Relaxed surfaces of Cr2NC (P63/mmc)

Miller indices refer to the conventional cell with roughly a = 2.9 Å, c = 9.9 Å. A slab's termination, or an adsorbate's site, needn't be the most stable one. Unless it was free, the lattice is the bulk crystal's, which may come from another functional.

A (10-10) slab (12 C, 24 Cr and 12 N atoms, net moment 2.5 μB), relaxed in r2SCAN with the first 22 atoms held:
48
Lattice="2.932 0 0 0 9.8722 0 0 0 29.6296" pbc="T T F"
Cr 0 1.211 11.899
Cr 0 3.725 11.899
C 0 7.404 12.03
C 1.466 2.468 12.71
Cr 1.466 6.148 12.841
Cr 1.466 8.661 12.841
N 0 0 13.592
N 0 4.936 13.592
Cr 1.466 1.211 14.344
Cr 1.466 3.725 14.344
C 1.466 7.404 14.475
C 0 2.468 15.155
Cr 0 6.148 15.286
Cr 0 8.661 15.286
N 1.466 0 16.037
N 1.466 4.936 16.037
Cr 0 1.211 16.789
Cr 0 3.725 16.789
C 0 7.404 16.92
C 1.466 2.468 17.6
Cr 1.466 6.148 17.731
Cr 1.466 8.661 17.731
C 0 7.404 7.415
Cr 1.466 6.174 8.039
Cr 1.466 8.635 8.039
N 0 0.02 8.674
N 0 4.916 8.674
Cr 1.466 1.087 9.519
Cr 1.466 3.849 9.519
C 1.466 7.404 9.587
C 0 2.468 10.136
Cr 0 6.123 10.422
Cr 0 8.686 10.422
N 1.466 0.006 11.125
N 1.466 4.93 11.125
N 0 4.942 18.505
N 0 9.866 18.505
Cr 1.466 1.187 19.207
Cr 1.466 3.749 19.207
C 1.466 7.404 19.494
C 0 2.468 20.043
Cr 0 6.023 20.111
Cr 0 8.785 20.111
N 1.466 4.956 20.956
N 1.466 9.852 20.956
Cr 0 1.238 21.59
Cr 0 3.698 21.59
C 1.466 2.468 22.215

A (10-11) slab (20 C, 40 Cr and 20 N atoms, net moment 6.1 μB), relaxed in r2SCAN with the first 26 atoms held:
80
Lattice="5.7016 0 0 1.5078 10.1875 0 0 0 26.4641" pbc="T T F"
Cr 1.288 2.153 11.34
Cr 4.138 2.153 11.34
C 2.689 0.728 11.844
C 5.54 0.728 11.844
N 2.686 8.325 12.014
N 5.537 8.325 12.014
C 1.175 5.735 12.183
C 4.026 5.735 12.183
Cr 2.577 4.31 12.687
Cr 5.427 4.31 12.687
N 1.178 2.921 13.232
N 4.029 2.921 13.232
Cr 4.138 9.284 13.157
Cr 6.989 9.284 13.157
Cr 2.577 6.746 13.308
Cr 5.427 6.746 13.308
Cr 2.631 1.532 13.777
Cr 5.481 1.532 13.777
C 1.181 0.107 14.281
C 4.032 0.107 14.281
N 1.178 7.705 14.45
N 4.029 7.705 14.45
C 2.518 5.115 14.62
C 5.369 5.115 14.62
Cr 1.069 3.69 15.124
Cr 3.92 3.69 15.124
N 2.914 9.81 7.342
C 1.284 6.835 7.566
C 4.136 6.81 7.558
Cr 5.665 5.502 7.945
Cr 2.79 5.525 7.96
N 1.317 4.103 8.316
N 4.168 4.132 8.327
Cr 2.804 7.974 8.334
Cr 5.67 0.196 8.442
Cr 2.531 0.222 8.517
Cr 5.616 7.86 8.513
C 4.16 1.337 8.899
Cr 2.785 2.869 8.907
Cr 5.597 2.885 8.937
C 1.269 1.343 9.397
N 7.018 8.913 9.545
N 4.222 8.932 9.58
C 2.684 6.336 9.741
C 5.529 6.32 9.772
Cr 1.255 4.9 10.254
Cr 4.108 4.927 10.264
N 2.673 3.504 10.731
Cr 5.692 9.841 10.746
N 5.513 3.52 10.752
Cr 2.809 9.887 10.764
Cr 1.258 7.366 10.888
Cr 4.059 7.358 10.874
Cr 2.656 8.672 15.59
Cr 5.457 8.664 15.576
N 2.534 2.338 15.734
N 5.395 2.323 15.712
Cr 3.906 6.143 15.7
Cr 1.023 6.189 15.718
Cr 1.099 0.916 16.2
Cr 3.952 0.943 16.21
C 4.031 9.694 16.723
C 6.888 9.71 16.692
N 2.493 7.098 16.884
N 5.398 7.117 16.919
C 3.938 4.5 17.067
Cr 5.311 2.957 17.528
Cr 2.422 2.974 17.557
C 1.048 4.505 17.565
Cr 2.676 5.62 17.947
Cr 5.239 5.646 18.022
Cr 6.801 8.17 17.951
N 1.039 1.71 18.137
N 3.89 1.74 18.148
Cr 3.911 8.056 18.13
Cr 2.417 0.318 18.504
Cr 5.243 0.341 18.519
C 2.579 9.22 18.907
C 5.431 9.195 18.898
N 3.801 6.22 19.122

A (20-21) slab (36 C, 72 Cr and 36 N atoms, net moment 6.6 μB), relaxed in r2SCAN with the first 58 atoms held:
144
Lattice="5.7016 0 0 1.5078 19.904 0 0 0 27.0292" pbc="T T F"
Cr 1.288 0.456 11.413
Cr 4.138 0.456 11.413
N 2.686 9.158 11.644
N 5.537 9.158 11.644
Cr 1.234 15.366 11.557
Cr 4.084 15.366 11.557
Cr 1.288 2.949 11.731
Cr 4.138 2.949 11.731
Cr 4.084 17.859 11.874
Cr 6.935 17.859 11.874
C 1.175 6.608 12.129
C 4.026 6.608 12.129
N 2.686 14.054 12.267
N 5.537 14.054 12.267
C 2.689 1.597 12.406
C 5.54 1.597 12.406
Cr 1.288 10.249 12.661
Cr 4.138 10.249 12.661
Cr 2.577 5.255 12.804
Cr 5.427 5.255 12.804
N 2.686 18.951 12.891
N 5.537 18.951 12.891
Cr 1.288 12.743 12.978
Cr 4.138 12.743 12.978
Cr 2.577 7.748 13.121
Cr 5.427 7.748 13.121
C 4.026 16.401 13.376
C 6.877 16.401 13.376
N 1.178 3.943 13.515
N 4.029 3.943 13.515
C 2.689 11.39 13.653
C 5.54 11.39 13.653
Cr 2.631 0.139 13.908
Cr 5.481 0.139 13.908
N 1.178 8.84 14.138
N 4.029 8.84 14.138
Cr 2.577 15.048 14.051
Cr 5.427 15.048 14.051
Cr 2.631 2.632 14.225
Cr 5.481 2.632 14.225
Cr 2.577 17.541 14.369
Cr 5.427 17.541 14.369
C 2.518 6.29 14.623
C 5.369 6.29 14.623
N 1.178 13.737 14.762
N 4.029 13.737 14.762
C 1.181 1.279 14.9
C 4.032 1.279 14.9
Cr 2.631 9.932 15.155
Cr 5.481 9.932 15.155
Cr 1.069 4.938 15.298
Cr 3.92 4.938 15.298
N 4.029 18.633 15.385
N 6.88 18.633 15.385
Cr 2.631 12.425 15.473
Cr 5.481 12.425 15.473
Cr 1.069 7.431 15.616
Cr 3.92 7.431 15.616
C 1.258 7.231 7.466
C 4.107 7.226 7.468
Cr 5.64 5.927 7.949
Cr 2.78 5.927 7.951
N 2.888 19.852 8.058
Cr 2.764 8.367 8.297
Cr 5.612 8.365 8.293
N 1.305 4.563 8.471
N 4.157 4.586 8.48
C 4.12 16.893 8.643
C 6.972 16.916 8.655
Cr 2.514 0.696 9.14
Cr 5.654 0.66 9.091
N 1.33 9.51 9.144
N 4.181 9.514 9.143
Cr 2.774 3.386 9.212
Cr 5.594 3.414 9.231
Cr 5.626 15.633 9.213
Cr 2.756 15.654 9.229
Cr 2.8 18.14 9.253
C 4.15 1.859 9.434
Cr 5.61 18.057 9.452
C 2.671 6.925 9.666
C 5.524 6.926 9.665
N 1.334 14.324 9.766
N 4.177 14.321 9.76
C 1.26 1.924 9.88
Cr 2.793 10.433 10.22
Cr 5.647 10.432 10.22
Cr 1.247 5.557 10.329
Cr 4.09 5.564 10.328
N 7.003 19.242 10.36
N 4.212 19.263 10.379
Cr 4.1 8.067 10.649
Cr 2.791 13.176 10.575
Cr 5.639 13.169 10.575
Cr 1.248 8.065 10.653
C 2.676 16.71 10.877
C 5.517 16.689 10.906
N 2.672 4.224 10.959
N 5.51 4.24 10.972
C 1.313 11.718 11.088
C 4.165 11.718 11.095
C 2.55 16.073 15.935
C 5.402 16.073 15.942
N 5.398 3.647 16.057
N 2.535 3.663 16.07
C 1.198 11.102 16.123
C 4.039 11.081 16.153
Cr 2.615 19.724 16.38
Cr 5.467 19.726 16.376
Cr 3.924 14.614 16.454
Cr 6.778 14.622 16.455
Cr 1.117 2.323 16.701
Cr 3.96 2.33 16.7
N 2.503 8.528 16.65
N 5.413 8.549 16.669
Cr 3.922 17.358 16.809
Cr 6.77 17.359 16.809
C 3.947 5.963 17.149
N 2.538 13.47 17.269
N 5.381 13.467 17.263
C 2.537 0.962 17.363
C 5.385 0.961 17.364
C 1.057 6.028 17.595
Cr 1.105 9.734 17.578
Cr 2.433 4.501 17.818
Cr 5.315 4.473 17.798
Cr 3.915 9.651 17.777
Cr 3.959 12.137 17.8
Cr 1.089 12.158 17.816
Cr 2.693 7.191 17.889
Cr 5.255 7.227 17.939
N 2.534 18.277 17.886
N 5.385 18.281 17.885
C 2.595 10.897 18.386
C 5.444 10.875 18.374
N 1.05 3.301 18.549
N 3.902 3.324 18.558
Cr 3.951 19.424 18.732
Cr 6.804 19.426 18.736
N 3.827 7.939 18.972
Cr 2.427 1.96 19.078
Cr 5.269 1.96 19.081
C 1.1 0.661 19.561
C 3.949 0.656 19.564

A (10-12) slab (12 C, 24 Cr and 12 N atoms, net moment 3 μB), relaxed in r2SCAN with the first 18 atoms held:
48
Lattice="2.932 0 0 0 11.0169 0 0 0 27.1942" pbc="T T F"
Cr 0 10.601 11.291
Cr 1.466 8.012 11.522
C 0 1.436 12.197
Cr 1.466 2.922 12.366
N 0 4.341 12.502
N 1.466 9.849 12.502
Cr 1.466 5.76 12.637
C 0 7.246 12.806
Cr 1.466 0.67 13.481
Cr 0 9.097 13.713
C 1.466 2.521 14.388
Cr 0 4.007 14.557
N 1.466 5.426 14.693
N 0 10.934 14.693
Cr 0 6.845 14.828
C 1.466 8.331 14.997
Cr 0 1.755 15.672
Cr 1.466 10.182 15.904
Cr 1.466 6.038 7.441
C 0 10.437 7.997
Cr 1.466 0.776 8.075
N 0 2.199 8.084
C 0 5.049 8.174
N 1.466 7.665 8.221
Cr 1.466 3.461 8.346
Cr 1.466 9.495 8.978
Cr 0 7.05 9.386
C 1.466 0.382 9.999
Cr 0 1.865 10.219
N 1.466 3.273 10.262
N 0 8.773 10.31
Cr 0 4.71 10.519
C 1.466 6.162 10.634
C 0 3.605 16.56
Cr 1.466 5.057 16.675
N 1.466 0.994 16.884
N 0 6.494 16.932
Cr 1.466 7.902 16.975
C 0 9.385 17.196
Cr 1.466 2.717 17.808
Cr 0 0.272 18.216
Cr 0 6.305 18.848
N 0 2.102 18.973
C 1.466 4.718 19.02
N 1.466 7.568 19.11
Cr 0 8.991 19.119
C 1.466 10.347 19.197
Cr 0 3.729 19.754
